Relaxed crystal structures

MnNi (Pm-3m), relaxed in r2SCAN:
{"group": "Pm-3m", "cell": {"a": 2.921}, "sites": [["Mn", "1a", 0, 0, 0], ["Ni", "1b", 0.5, 0.5, 0.5]]}

GdNi (Pm-3m), relaxed in r2SCAN:
{"group": "Pm-3m", "cell": {"a": 3.389}, "sites": [["Gd", "1a", 0, 0, 0], ["Ni", "1b", 0.5, 0.5, 0.5]]}

GdNi (Pm-3m), relaxed in PBE:
{"group": "Pm-3m", "cell": {"a": 3.411}, "sites": [["Gd", "1a", 0, 0, 0], ["Ni", "1b", 0.5, 0.5, 0.5]]}

Mn3Ni8Al5 (Pm-3m), relaxed in r2SCAN:
{"group": "Pm-3m", "cell": {"a": 5.756}, "sites": [["Mn", "3d", 0.5, 0, 0], ["Al", "1a", 0, 0, 0], ["Al", "1b", 0.5, 0.5, 0.5], ["Al", "3c", 0, 0.5, 0.5], ["Ni", "8g", 0.2525, 0.2525, 0.2525]]}

Mn3Ni8Sb5 (Pm-3m), relaxed in r2SCAN:
{"group": "Pm-3m", "cell": {"a": 6.151}, "sites": [["Mn", "3d", 0.5, 0, 0], ["Sb", "1a", 0, 0, 0], ["Sb", "1b", 0.5, 0.5, 0.5], ["Sb", "3c", 0, 0.5, 0.5], ["Ni", "8g", 0.2396, 0.2396, 0.2396]]}

Mn8Ni6Ge3 (Pm-3m), relaxed in r2SCAN:
{"group": "Pm-3m", "cell": {"a": 6.201}, "sites": [["Mn", "8g", 0.2766, 0.2766, 0.2766], ["Ni", "6e", 0.2962, 0, 0], ["Ge", "3c", 0, 0.5, 0.5]]}

Mn8Ni6Si3 (Pm-3m), relaxed in r2SCAN:
{"group": "Pm-3m", "cell": {"a": 6.103}, "sites": [["Mn", "8g", 0.2801, 0.2801, 0.2801], ["Ni", "6e", 0.2983, 0, 0], ["Si", "3c", 0, 0.5, 0.5]]}
